Relaxed structures: R32 Ni3S2(10-11) on Pmna PdP2O6(010)

3 cells of Ni3S2(10-11) on 1 of PdP2O6(010), with [1-10-1] along [001]; the film is strained by +4.2% and +2.9% in the plane and −3.4% along its normal. The learned potential PET-MAD placed the film on the substrate, for up to three pairs of terminations. DFT then relaxed up to 6 Å on each side of the interface, with the rest of the substrate held and the rest of the film rigid, and the same atoms of each slab alone.

The interface (27 Ni, 60 O, 20 P, 10 Pd and 18 S atoms), relaxed in r2SCAN+rVV10:
135
Lattice="4.148 0 0 0 12.543 0 0 0 50.4" pbc="T T F"
O 3.577 1.114 7.269
O 2.644 5.205 7.342
O 1.051 3.144 7.404
P 0.037 2.129 8.119
P 2.053 4.141 8.15
O 3.125 3.135 8.785
O 0.863 1.599 9.326
O 1.225 4.637 9.371
Pd 0.08 0.106 10.278
Pd 2.007 6.159 10.272
O 2.776 7.687 11.409
O 3.44 11.132 11.417
O 3.34 1.437 11.514
O 2.895 4.84 11.53
O 1.038 3.137 11.845
O 1.035 9.409 11.812
P 4.144 2.166 12.55
P 2.069 8.413 12.507
P 0.002 10.401 12.51
P 2.08 4.105 12.553
O 3.108 9.408 13.203
O 3.111 3.134 13.284
O 0.767 1.421 13.587
O 1.307 4.851 13.587
O 1.307 7.692 13.587
O 0.767 11.122 13.587
Pd 0 0 14.764
Pd 2.074 6.271 14.764
O 3.381 1.421 15.942
O 2.841 4.851 15.942
O 2.841 7.692 15.942
O 3.381 11.122 15.942
O 1.037 3.136 16.289
O 1.037 9.407 16.289
P 0 2.156 16.992
P 2.074 4.116 16.992
P 2.074 8.427 16.992
P 0 10.387 16.992
O 3.111 3.136 17.696
O 3.111 9.407 17.696
O 0.767 1.421 18.043
O 1.307 4.851 18.043
O 1.307 7.692 18.043
O 0.767 11.122 18.043
Pd 0 0 19.22
Pd 2.074 6.271 19.22
O 3.381 1.421 20.398
O 2.841 4.851 20.398
O 2.841 7.692 20.398
O 3.381 11.122 20.398
O 1.037 3.136 20.745
O 1.037 9.407 20.745
P 0 2.156 21.448
P 2.074 4.116 21.448
P 2.074 8.427 21.448
P 0 10.387 21.448
O 3.111 3.136 22.152
O 3.111 9.407 22.152
O 0.767 1.421 22.499
O 1.307 4.851 22.499
O 1.307 7.692 22.499
O 0.767 11.122 22.499
Pd 0 0 23.676
Pd 2.074 6.271 23.676
O 2.844 7.689 24.843
O 3.367 11.13 24.843
O 3.398 1.406 24.887
O 2.83 4.874 24.893
O 1.03 9.409 25.149
O 1.041 3.14 25.214
P 0.012 2.157 25.932
P 2.071 4.12 25.938
P 2.06 8.432 25.883
P 4.147 10.384 25.884
O 3.116 3.137 26.635
O 3.103 9.409 26.592
O 1.267 7.711 26.927
O 0.789 11.104 26.932
O 0.757 1.459 27.027
O 1.328 4.812 27.037
Pd 2.074 6.297 28.181
Pd 4.115 12.531 28.158
O 3.337 11.121 29.344
O 2.805 7.729 29.375
O 0.961 9.385 29.769
P 4.089 10.421 30.434
P 2.027 8.412 30.459
O 3.029 9.455 31.142
O 1.409 7.572 31.517
O 0.624 11.25 31.467
S 0.052 1.082 33.407
S 0.103 5.158 33.409
Ni 1.033 7.28 33.423
Ni 0.859 11.372 33.401
Ni 0.914 3.13 33.537
S 0.051 9.268 33.709
Ni 2.08 0.986 34.311
Ni 2.165 5.11 34.346
Ni 2.106 9.305 34.5
S 2.111 3.025 35.332
S 2.101 7.158 35.325
S 2.017 11.456 35.273
Ni 4.11 1.968 35.439
Ni 0.04 6.151 35.387
Ni 4.103 10.414 35.513
Ni 1.096 3.127 37.298
Ni 1.104 7.302 37.297
Ni 1.107 11.519 37.319
S 0.085 0.991 37.384
S 0.092 5.169 37.364
S 0.09 9.347 37.396
Ni 2.147 1.015 38.31
Ni 2.147 5.196 38.31
Ni 2.147 9.377 38.31
S 2.184 3.1 39.223
S 2.184 7.281 39.223
S 2.184 11.462 39.223
Ni 0.059 2.07 39.307
Ni 0.059 6.25 39.307
Ni 0.059 10.431 39.307
Ni 1.186 3.209 41.152
Ni 1.186 7.391 41.152
Ni 1.186 11.572 41.152
S 0.117 1.059 41.263
S 0.117 5.24 41.263
S 0.117 9.421 41.263
Ni 2.147 1.067 42.229
Ni 2.147 5.248 42.229
Ni 2.147 9.429 42.229
Ni 0.008 2.296 43.044
Ni 0.008 6.478 43.044
Ni 0.008 10.659 43.044
S 2.11 3.107 43.161
S 2.11 7.288 43.161
S 2.11 11.469 43.161

The strained slab of R32 Ni3S2(10-11) alone (27 Ni and 18 S atoms), relaxed in r2SCAN+rVV10:
45
Lattice="4.148 0 0 0 12.543 0 0 0 23.04" pbc="T T F"
S 0.088 1.093 6.637
S 0.088 5.274 6.637
S 0.088 9.455 6.637
Ni 0.9 3.207 6.77
Ni 0.9 7.388 6.77
Ni 0.9 11.569 6.77
Ni 2.121 1.045 7.585
Ni 2.122 5.226 7.584
Ni 2.122 9.407 7.584
S 2.129 3.089 8.549
S 2.129 7.271 8.549
S 2.129 11.451 8.549
Ni 4.134 2.019 8.662
Ni 4.134 6.2 8.662
Ni 4.135 10.381 8.662
Ni 1.123 3.151 10.52
Ni 1.123 7.332 10.52
Ni 1.123 11.513 10.52
S 0.113 1.008 10.594
S 0.113 5.189 10.594
S 0.113 9.37 10.594
Ni 2.169 1.034 11.523
Ni 2.169 5.215 11.523
Ni 2.169 9.396 11.523
S 2.205 3.12 12.436
S 2.205 7.301 12.436
S 2.205 11.482 12.436
Ni 0.08 2.089 12.521
Ni 0.08 6.27 12.521
Ni 0.08 10.451 12.521
Ni 1.208 3.229 14.365
Ni 1.208 7.41 14.365
Ni 1.208 11.591 14.365
S 0.138 1.079 14.476
S 0.138 5.26 14.476
S 0.138 9.441 14.476
Ni 2.168 1.087 15.442
Ni 2.168 5.268 15.442
Ni 2.168 9.449 15.442
Ni 0.03 2.316 16.258
Ni 0.03 6.497 16.258
Ni 0.03 10.678 16.258
S 2.131 3.126 16.375
S 2.131 7.307 16.375
S 2.131 11.488 16.375
